Relaxed structures from a DFT study of the aqueous equilibrium [In(H2O)6]³⁺ + C5H7NO4²⁻ ⇌ [In(C5H7NO4)(H2O)3]⁺ + 3 H2O; ligand, in any protonation state: L-glutamate

They can include metastable forms and fragments. Learned potentials proposed many of the starting structures.

A dissolved species (5 C, 17 H, 1 In, 1 N and 9 O atoms, charge +1, singlet), relaxed in B3LYP-D4 in a continuum of water:
33
pbc="F F F"
In 0.193 -1.949 1.192
N -1.385 1.007 -2.871
C -0.233 1.287 -1.947
C -0.626 2.4 -0.98
C 0.547 2.974 -0.166
C 1.057 2.009 0.897
O 0.37 1.882 1.952
O 2.12 1.367 0.652
C 0.169 -0.068 -1.321
O -0.338 -0.332 -0.184
O 0.916 -0.812 -1.984
H -1.642 1.853 -3.399
H -1.156 0.275 -3.56
H 0.595 1.607 -2.593
H -1.426 2.047 -0.311
H -1.047 3.22 -1.584
H 0.189 3.885 0.337
H 1.368 3.251 -0.842
O -1.968 -2.559 0.78
O 0.482 -3.581 2.41
O -0.445 -0.451 2.717
O 0.919 -3.066 -0.624
O 2.26 -1.113 1.281
H -2.224 0.701 -2.355
H -2.567 -1.822 0.57
H -2.384 -3.035 1.52
H 0.244 -3.355 3.322
H -0.125 -0.667 3.608
H -0.063 0.462 2.487
H 0.279 -3.711 -0.968
H 0.986 -2.336 -1.308
H 2.25 -0.103 1.129
H 2.683 -1.263 2.142

A dissolved species (5 C, 15 H, 1 In, 1 N and 8 O atoms, charge +1, singlet), relaxed in B3LYP-D4 in a continuum of water:
30
pbc="F F F"
In 0.445 1.695 1.979
N 0.431 -1.259 -3.285
C -0.348 -1.244 -2.009
C 0.39 -2.112 -0.977
C -0.358 -2.333 0.336
C -0.431 -1.167 1.305
O 0.53 -0.305 1.249
O -1.368 -1.119 2.126
C -0.501 0.213 -1.548
O -1.532 0.478 -0.875
O 0.43 1.007 -1.837
H -0.072 -0.776 -4.043
H 0.617 -2.221 -3.6
H -1.336 -1.668 -2.229
H 1.385 -1.681 -0.786
H 0.549 -3.098 -1.444
H -1.384 -2.687 0.157
H 0.152 -3.138 0.893
O 1.577 2.761 3.281
O -1.343 2.318 0.893
O 1.524 2.354 0.13
O -0.89 0.949 3.615
H 1.335 -0.778 -3.165
H -1.462 1.657 0.115
H 2.234 3.277 2.788
H -1.266 3.203 0.497
H 1.119 1.899 -0.671
H 2.471 2.136 0.125
H -1.649 1.527 3.801
H -1.249 0.112 3.181

A dissolved species (5 C, 13 H, 1 In, 1 N and 7 O atoms, charge +1, singlet), relaxed in B3LYP-D4 in a continuum of water:
27
pbc="F F F"
In -0.916 -0.771 0.091
N -0.512 1.391 -0.329
C 0.751 1.462 -1.103
C 1.994 1.526 -0.193
C 2.43 0.246 0.553
C 1.638 -0.111 1.806
O 0.504 -0.736 1.682
O 2.092 0.171 2.924
C 0.862 0.262 -2.066
O 0.252 -0.826 -1.733
O 1.562 0.373 -3.077
H -1.285 1.776 -0.88
H -0.453 1.959 0.522
H 0.744 2.372 -1.718
H 2.831 1.821 -0.842
H 1.85 2.353 0.522
H 2.419 -0.618 -0.13
H 3.47 0.396 0.872
O -2.722 -1.063 -1.217
O -0.945 -2.981 0.23
O -2.461 -0.577 1.698
H -2.754 -0.473 -1.99
H -3.583 -0.969 -0.772
H -1.792 -3.395 -0.011
H -0.707 -3.338 1.104
H -2.084 -0.295 2.551
H -3.184 0.046 1.506

A dissolved species (5 C, 15 H, 1 In, 1 N and 8 O atoms, charge +1, singlet), relaxed in B3LYP-D4 in a continuum of water:
30
pbc="F F F"
In 0.976 -0.12 -0.296
N -1.181 -0.8 -0.702
C -2.073 0.377 -0.732
C -2.63 0.705 0.67
C -1.684 0.538 1.877
C -0.506 1.502 1.948
O 0.608 1.162 1.371
O -0.612 2.572 2.564
C -1.337 1.559 -1.391
O -0.066 1.464 -1.512
O -2.006 2.532 -1.773
H -1.539 -1.511 -0.058
H -1.157 -1.242 -1.625
H -2.935 0.172 -1.384
H -3.481 0.029 0.847
H -3.04 1.725 0.646
H -2.288 0.7 2.78
H -1.303 -0.492 1.924
O 2.984 -0.358 0.827
O 1.636 -1.475 -1.955
O 2.547 1.263 -1.276
O 0.82 -2.151 0.914
H 2.49 -1.235 -2.356
H 3.543 -1.089 0.513
H 0.319 -2.877 0.506
H 3.426 0.888 -1.449
H 1.672 -2.543 1.168
H 2.872 -0.508 1.782
H 1.711 -2.413 -1.704
H 2.232 1.625 -2.121

A dissolved species with 12 outer waters (5 C, 37 H, 1 In, 1 N and 19 O atoms, charge +1, singlet), relaxed in B3LYP-D4 in a continuum of water:
63
pbc="F F F"
In -0.107 0.5 0.063
N 0.764 2.511 -0.388
C 1.919 2.343 -1.299
C 3.247 2.162 -0.537
C 3.435 0.87 0.285
C 2.621 0.803 1.568
O 1.461 0.251 1.553
O 3.094 1.295 2.619
C 1.677 1.151 -2.246
O 0.977 0.174 -1.805
O 2.193 1.161 -3.378
H 0.026 3.054 -0.858
H 1.02 3.018 0.473
H 2.02 3.238 -1.929
H 4.05 2.196 -1.288
H 3.387 3.042 0.111
H 3.21 -0.014 -0.33
H 4.494 0.818 0.573
O -1.901 0.758 -1.266
O -0.356 -1.649 0.23
O -1.495 1.079 1.662
H -1.871 0.202 -2.097
H -2.73 0.529 -0.771
H -0.98 -2.054 -0.453
H -0.679 -1.943 1.131
H -1.276 0.689 2.557
H -2.414 0.785 1.434
O 1.548 0.728 4.802
H 1.527 1.527 5.351
H 2.104 0.965 4.014
O -0.897 -0.042 3.993
H 0.005 0.244 4.312
H -1.512 0.152 4.716
O 0.063 -4.583 -2.18
H -0.034 -5.469 -1.799
H 0.771 -4.147 -1.646
O -3.778 0.151 0.55
H -3.798 -0.842 0.647
H -4.69 0.464 0.637
O -1.339 -2.344 2.585
H -0.952 -3.121 3.018
H -1.164 -1.577 3.185
O -1.764 -0.768 -3.449
H -2.489 -0.662 -4.084
H -0.925 -0.669 -3.974
O -1.585 3.459 -1.983
H -1.852 2.539 -1.77
H -2.246 4.018 -1.549
O -1.901 -2.781 -1.555
H -1.285 -3.507 -1.827
H -1.901 -2.136 -2.301
O 1.322 3.664 2.368
H 0.5 3.458 2.838
H 1.941 2.965 2.65
O -3.539 -2.519 0.768
H -3.054 -2.713 -0.062
H -2.849 -2.542 1.464
O 0.514 -0.464 -4.906
H 0.939 -1.317 -5.081
H 1.179 0.052 -4.389
O 1.86 -3.083 -0.706
H 1.174 -2.534 -0.267
H 2.319 -3.537 0.016

A dissolved species with 12 outer waters (5 C, 39 H, 1 In, 1 N and 20 O atoms, charge +1, singlet), relaxed in B3LYP-D4 in a continuum of water:
66
pbc="F F F"
In 0.166 0.084 -0.408
N 0.914 2.18 -0.723
C 2.185 2.238 -1.483
C 3.424 2.391 -0.576
C 3.96 1.139 0.148
C 2.929 0.467 1.037
O 2.214 -0.455 0.515
O 2.767 0.858 2.223
C 2.293 1.018 -2.418
O 1.569 0.004 -2.173
O 3.096 1.082 -3.374
H 0.172 2.598 -1.297
H 0.972 2.725 0.142
H 2.157 3.122 -2.137
H 4.239 2.776 -1.206
H 3.198 3.182 0.158
H 4.314 0.407 -0.592
H 4.817 1.451 0.762
O -1.077 -0.346 -2.325
O -0.246 -2.013 -0.022
O -1.872 1.088 -0.169
H -0.664 -0.983 -2.965
H -2.003 -0.631 -2.152
H 0.204 -2.62 -0.693
H 0.037 -2.299 0.895
H -2.095 1.413 0.74
H -2.628 0.533 -0.479
O -0.028 0.361 1.863
H 0.837 0.617 2.244
H -0.714 1.005 2.178
O -2.934 -2.774 0.345
H -2.936 -2.643 1.319
H -1.997 -2.599 0.11
O -2.416 -2.372 3.081
H -1.441 -2.485 2.956
H -2.682 -3.094 3.671
O -2.166 1.843 2.391
H -2.166 2.751 2.777
H -2.709 1.257 2.978
O -3.485 0.029 3.911
H -3.095 -0.834 3.627
H -4.429 -0.044 3.706
O 0.909 -3.486 -1.848
H 0.656 -3.043 -2.696
H 0.552 -4.385 -1.909
O 0.258 -2.752 2.483
H 0.511 -3.683 2.581
H 0.95 -2.231 2.975
O 2.373 -0.896 -5.14
H 2.675 -0.179 -4.522
H 2.216 -0.451 -5.986
O 2.159 -1.353 3.806
H 1.851 -1.033 4.668
H 2.37 -0.538 3.291
O -3.567 -0.716 -1.253
H -3.518 -1.496 -0.638
H -4.479 -0.655 -1.573
O 0.167 -2.034 -4.04
H -0.344 -2.464 -4.742
H 0.951 -1.61 -4.486
O -0.792 2.327 -3.235
H -0.973 1.393 -2.996
H -1.666 2.739 -3.297
O -2.13 4.371 3.474
H -2.581 5.034 2.927
H -1.227 4.713 3.573
